Relaxed structures: P-62m Pd2Si(0001) on Pbam Ca2SnO4(010)

1 cell of Pd2Si(0001) on 2 of Ca2SnO4(010), with [11-20] along [001]; the film is strained by +2.6% and +1.1% in the plane and −3.4% along its normal. The learned potential PET-MAD placed the film on the substrate, for up to three pairs of terminations. DFT then relaxed up to 6 Å on each side of the interface, with the rest of the substrate held and the rest of the film rigid, and the same atoms of each slab alone.

The interface (16 Ca, 32 O, 24 Pd, 12 Si and 8 Sn atoms), relaxed in r2SCAN+rVV10:
92
Lattice="-6.5358 0 0 -3.2679 -5.7479 0 0 0 44.8" pbc="T T F"
O -8.17 -5.042 6.767
O -4.902 -5.042 6.767
Ca -6.535 -3.573 6.769
Ca -3.267 -3.573 6.769
O -4.902 -2.159 7.746
O -1.634 -2.159 7.746
Ca -6.535 -0.454 7.895
Ca -3.267 -0.454 7.895
O -6.537 -4.192 9.215
O -3.269 -4.192 9.215
Sn -8.17 -2.888 9.651
Sn -4.902 -2.888 9.651
O -6.536 -1.583 10.125
O -3.268 -1.583 10.125
Ca -6.536 -5.345 11.408
Ca -3.268 -5.345 11.408
O -8.17 -3.66 11.519
O -4.902 -3.66 11.519
O -4.902 -0.786 12.619
O -1.634 -0.786 12.619
Ca -6.536 -2.471 12.73
Ca -3.268 -2.471 12.73
O -6.536 -4.443 14.014
O -3.268 -4.443 14.014
Sn -4.902 0 14.489
Sn -1.634 0 14.489
O -6.536 -1.305 14.964
O -3.268 -1.305 14.964
Ca -6.536 -3.277 16.248
Ca -3.268 -3.277 16.248
O -8.17 -4.962 16.36
O -4.902 -4.962 16.36
O -4.902 -2.088 17.459
O -1.634 -2.088 17.459
Ca -6.536 -0.403 17.571
Ca -3.268 -0.403 17.571
O -6.536 -4.179 18.854
O -3.268 -4.179 18.854
Sn -4.902 -2.874 19.329
Sn -1.634 -2.874 19.329
O -6.538 -1.565 19.817
O -3.27 -1.562 19.795
Ca -6.539 -5.345 21.074
Ca -3.272 -5.346 21.057
O -8.178 -3.665 21.184
O -4.901 -3.665 21.179
Ca -6.541 -2.433 22.433
O -4.873 -0.826 22.404
O -1.699 -0.842 22.398
Ca -3.294 -2.506 22.457
O -3.271 -4.606 23.336
O -6.515 -4.468 23.353
Sn -4.91 -5.531 24.104
Sn -8.148 -5.444 24.075
O -6.735 -1.65 24.745
O -3.543 -2.382 24.854
Pd -7.578 -3.697 26.265
Si -3.427 -3.146 26.286
Pd -4.186 -0.775 26.305
Si -6.671 -1.387 26.369
Pd -4.748 -5.124 26.61
Pd -5.408 -2.762 27.931
Si -6.662 -5.077 28.006
Pd -2.133 -1.753 27.965
Pd -9.089 -5.186 28.144
Pd -4.867 -5.117 29.629
Pd -7.423 -3.571 29.743
Si -3.298 -3.241 29.747
Pd -4.137 -0.941 29.734
Si -6.566 -1.269 29.752
Pd -9.117 -5.137 31.392
Si -6.566 -5.127 31.392
Pd -5.272 -2.874 31.392
Pd -1.988 -1.627 31.392
Pd -4.818 -5.128 33.079
Pd -7.431 -3.59 33.079
Si -3.296 -3.212 33.079
Si -6.562 -1.297 33.076
Pd -4.16 -0.92 33.078
Pd -9.118 -5.132 34.721
Si -6.571 -5.128 34.749
Pd -5.259 -2.881 34.723
Pd -1.989 -1.624 34.723
Pd -4.788 -5.126 36.392
Pd -7.458 -3.559 36.393
Pd -4.184 -0.951 36.396
Si -3.302 -3.209 36.597
Si -6.568 -1.298 36.583
Pd -9.027 -5.13 37.979
Pd -5.335 -2.97 37.985
Pd -2.057 -1.534 37.984
Si -6.564 -5.126 38.086

The strained slab of P-62m Pd2Si(0001) alone (24 Pd and 12 Si atoms), relaxed in r2SCAN+rVV10:
36
Lattice="-6.5358 0 0 -3.2679 -5.7479 0 0 0 25.6" pbc="T T F"
Pd -4.753 -5.141 6.932
Pd -7.506 -3.513 6.936
Pd -4.233 -1.02 6.933
Si -6.588 -1.307 7.247
Si -3.321 -3.228 7.258
Si -6.594 -5.142 8.46
Pd -9.112 -5.145 8.576
Pd -5.323 -2.922 8.587
Pd -2.05 -1.609 8.588
Pd -4.868 -5.137 10.246
Pd -7.464 -3.62 10.243
Pd -4.192 -0.918 10.248
Si -3.33 -3.222 10.369
Si -6.601 -1.31 10.36
Pd -9.155 -5.151 11.953
Si -6.605 -5.141 11.954
Pd -5.311 -2.888 11.953
Pd -2.027 -1.64 11.954
Pd -4.857 -5.142 13.641
Pd -7.47 -3.603 13.641
Si -3.335 -3.226 13.641
Si -6.601 -1.31 13.638
Pd -4.199 -0.933 13.64
Pd -9.157 -5.146 15.283
Si -6.61 -5.141 15.311
Pd -5.298 -2.894 15.285
Pd -2.028 -1.638 15.285
Pd -4.827 -5.139 16.954
Pd -7.497 -3.572 16.955
Pd -4.223 -0.965 16.958
Si -6.607 -1.312 17.144
Si -3.341 -3.223 17.159
Pd -9.066 -5.143 18.54
Pd -5.374 -2.984 18.547
Pd -2.096 -1.547 18.546
Si -6.603 -5.14 18.648

The interface (16 Ca, 32 O, 24 Pd, 12 Si and 8 Sn atoms), relaxed in r2SCAN+rVV10:
92
Lattice="-6.5358 0 0 -3.2679 -5.7479 0 0 0 44.8" pbc="T T F"
O -6.536 -4.664 6.546
O -3.268 -4.664 6.546
Sn -4.903 -0.036 7.157
Sn -1.635 -0.036 7.157
O -6.536 -1.327 7.525
O -3.268 -1.327 7.525
Ca -6.536 -3.281 8.727
Ca -3.268 -3.281 8.727
O -8.171 -4.953 8.982
O -4.904 -4.953 8.982
O -4.904 -2.093 9.993
O -1.636 -2.093 9.993
Ca -6.537 -0.406 10.179
Ca -3.269 -0.406 10.179
O -6.536 -4.179 11.425
O -3.268 -4.179 11.425
Sn -4.902 -2.874 11.867
Sn -1.634 -2.874 11.867
O -6.536 -1.569 12.342
O -3.268 -1.569 12.342
Ca -6.536 -5.345 13.626
Ca -3.268 -5.345 13.626
O -8.17 -3.66 13.737
O -4.902 -3.66 13.737
O -4.902 -0.786 14.837
O -1.634 -0.786 14.837
Ca -6.536 -2.471 14.948
Ca -3.268 -2.471 14.948
O -6.536 -4.443 16.232
O -3.268 -4.443 16.232
Sn -4.902 0 16.707
Sn -1.634 0 16.707
O -6.536 -1.305 17.183
O -3.268 -1.305 17.183
Ca -6.536 -3.277 18.466
Ca -3.268 -3.277 18.466
O -8.17 -4.962 18.578
O -4.902 -4.962 18.578
O -4.906 -2.086 19.68
O -1.634 -2.09 19.658
Ca -6.54 -0.402 19.78
Ca -3.267 -0.404 19.77
O -6.538 -4.176 21.058
O -3.274 -4.184 21.067
Sn -4.903 -2.878 21.537
Sn -1.64 -2.883 21.515
O -6.562 -1.57 22.028
O -3.253 -1.575 22.001
Ca -6.578 -5.344 23.279
Ca -3.246 -5.327 23.332
O -4.908 -3.686 23.403
O -8.177 -3.626 23.4
O -4.889 -0.795 24.345
Ca -3.311 -2.403 24.537
Ca -6.484 -2.35 24.469
O -1.694 -0.701 24.69
Si -1.965 -0.372 26.339
Pd -4.506 -0.014 26.384
Pd -3.957 -4.11 26.81
Pd -7.389 -2.961 26.897
Si -5.294 -2.505 28.12
Pd -2.991 -1.904 28.053
Pd -6.797 -0.657 28.17
Pd -6.111 -4.83 28.339
Si -8.569 -4.487 28.303
Pd -3.909 -4.08 29.898
Pd -7.346 -2.842 29.919
Si -2.007 -0.622 29.91
Pd -4.601 -0.615 29.951
Pd -6.165 -4.784 31.599
Si -8.566 -4.407 31.6
Si -5.296 -2.491 31.596
Pd -2.894 -2.114 31.599
Pd -6.82 -0.574 31.599
Pd -4.006 -4.068 33.285
Pd -7.258 -2.821 33.285
Pd -4.583 -0.583 33.285
Si -2.032 -0.573 33.285
Si -8.562 -4.405 34.895
Si -5.294 -2.489 34.901
Pd -6.163 -4.79 34.963
Pd -2.888 -2.108 34.962
Pd -6.826 -0.57 34.966
Pd -4.023 -4.104 36.617
Pd -7.287 -2.785 36.618
Pd -4.534 -0.578 36.624
Si -2.023 -0.575 36.757
Si -8.555 -4.407 37.991
Si -5.288 -2.487 38.001
Pd -6.202 -4.697 38.283
Pd -2.933 -2.202 38.286
Pd -6.718 -0.572 38.286

The strained slab of P-62m Pd2Si(0001) alone (24 Pd and 12 Si atoms), relaxed in r2SCAN+rVV10:
36
Lattice="-6.5358 0 0 -3.2679 -5.7479 0 0 0 25.6" pbc="T T F"
Pd -4.082 -4.186 7.042
Pd -7.346 -2.77 7.044
Pd -4.516 -0.605 7.042
Si -2.048 -0.604 6.959
Si -8.591 -4.434 8.425
Si -5.324 -2.526 8.428
Pd -6.211 -4.787 8.633
Pd -2.94 -2.174 8.63
Pd -6.805 -0.606 8.628
Pd -4.009 -4.12 10.322
Pd -7.274 -2.839 10.318
Pd -4.597 -0.61 10.327
Si -2.052 -0.604 10.271
Pd -6.184 -4.815 11.961
Si -8.585 -4.438 11.961
Si -5.314 -2.522 11.958
Pd -2.913 -2.145 11.96
Pd -6.838 -0.606 11.961
Pd -4.024 -4.099 13.646
Pd -7.277 -2.852 13.647
Pd -4.601 -0.614 13.646
Si -2.05 -0.605 13.647
Pd -6.181 -4.822 15.325
Si -8.581 -4.437 15.257
Si -5.312 -2.52 15.262
Pd -2.906 -2.14 15.323
Pd -6.844 -0.601 15.327
Pd -4.041 -4.136 16.978
Pd -7.305 -2.817 16.979
Pd -4.552 -0.609 16.985
Si -2.041 -0.606 17.119
Si -8.573 -4.439 18.352
Si -5.307 -2.518 18.362
Pd -6.22 -4.728 18.644
Pd -2.951 -2.233 18.648
Pd -6.736 -0.603 18.647

The interface (16 Ca, 32 O, 24 Pd, 12 Si and 8 Sn atoms), relaxed in r2SCAN+rVV10:
92
Lattice="-6.5358 0 0 -3.2679 -5.7479 0 0 0 44.8" pbc="T T F"
O -8.17 -5.042 6.795
O -4.902 -5.042 6.795
Ca -6.535 -3.573 6.797
Ca -3.267 -3.573 6.797
O -4.902 -2.159 7.774
O -1.634 -2.159 7.774
Ca -6.535 -0.454 7.922
Ca -3.267 -0.454 7.922
O -6.537 -4.192 9.243
O -3.269 -4.192 9.243
Sn -8.17 -2.888 9.679
Sn -4.902 -2.888 9.679
O -6.536 -1.583 10.153
O -3.268 -1.583 10.153
Ca -6.536 -5.345 11.435
Ca -3.268 -5.345 11.435
O -8.17 -3.66 11.547
O -4.902 -3.66 11.547
O -4.902 -0.786 12.646
O -1.634 -0.786 12.646
Ca -6.536 -2.471 12.758
Ca -3.268 -2.471 12.758
O -6.536 -4.443 14.042
O -3.268 -4.443 14.042
Sn -4.902 0 14.517
Sn -1.634 0 14.517
O -6.536 -1.305 14.992
O -3.268 -1.305 14.992
Ca -6.536 -3.277 16.276
Ca -3.268 -3.277 16.276
O -8.17 -4.962 16.387
O -4.902 -4.962 16.387
O -4.902 -2.088 17.487
O -1.634 -2.088 17.487
Ca -6.536 -0.403 17.598
Ca -3.268 -0.403 17.598
O -6.536 -4.179 18.882
O -3.268 -4.179 18.882
Sn -4.902 -2.874 19.357
Sn -1.634 -2.874 19.357
O -6.536 -1.564 19.817
O -3.263 -1.569 19.83
Ca -6.527 -5.33 21.106
Ca -3.256 -5.345 21.09
O -4.898 -3.654 21.224
O -8.157 -3.646 21.221
O -4.893 -0.763 22.296
Ca -3.266 -2.439 22.391
O -1.636 -0.783 22.375
Ca -6.525 -2.463 22.491
O -6.514 -4.55 23.56
O -3.219 -4.406 23.566
Sn -8.165 -5.647 24.131
Sn -4.779 -5.571 24.151
O -6.502 -1.208 24.558
O -3.619 -1.624 24.657
Si -3.758 -2.094 26.218
Pd -8.842 -4.224 26.368
Pd -6.325 -2.324 26.418
Pd -5.81 -5.446 26.534
Si -0.476 -0.16 27.712
Pd -4.681 -0.572 27.937
Si -7.056 -3.929 28.027
Pd -4.504 -3.583 28.008
Pd -2.07 -1.987 27.987
Pd -5.787 -5.492 29.647
Pd -8.925 -4.267 29.697
Pd -6.334 -2.048 29.662
Si -3.78 -2.02 29.674
Si -7.037 -3.948 31.338
Pd -4.635 -3.571 31.341
Pd -2.025 -2.031 31.341
Pd -4.638 -0.492 31.341
Si -0.503 -0.115 31.341
Pd -5.747 -5.525 33.027
Pd -2.463 -4.277 33.027
Pd -6.324 -2.04 33.027
Si -3.773 -2.03 33.027
Si -7.035 -3.945 34.643
Si -0.5 -0.114 34.637
Pd -4.629 -3.565 34.704
Pd -2.031 -2.027 34.708
Pd -4.636 -0.499 34.705
Pd -5.764 -5.561 36.359
Pd -2.492 -4.242 36.36
Pd -6.275 -2.035 36.366
Si -3.764 -2.031 36.499
Si -7.029 -3.943 37.743
Si -0.492 -0.116 37.733
Pd -4.674 -3.659 38.028
Pd -1.923 -2.028 38.028
Pd -4.675 -0.406 38.025
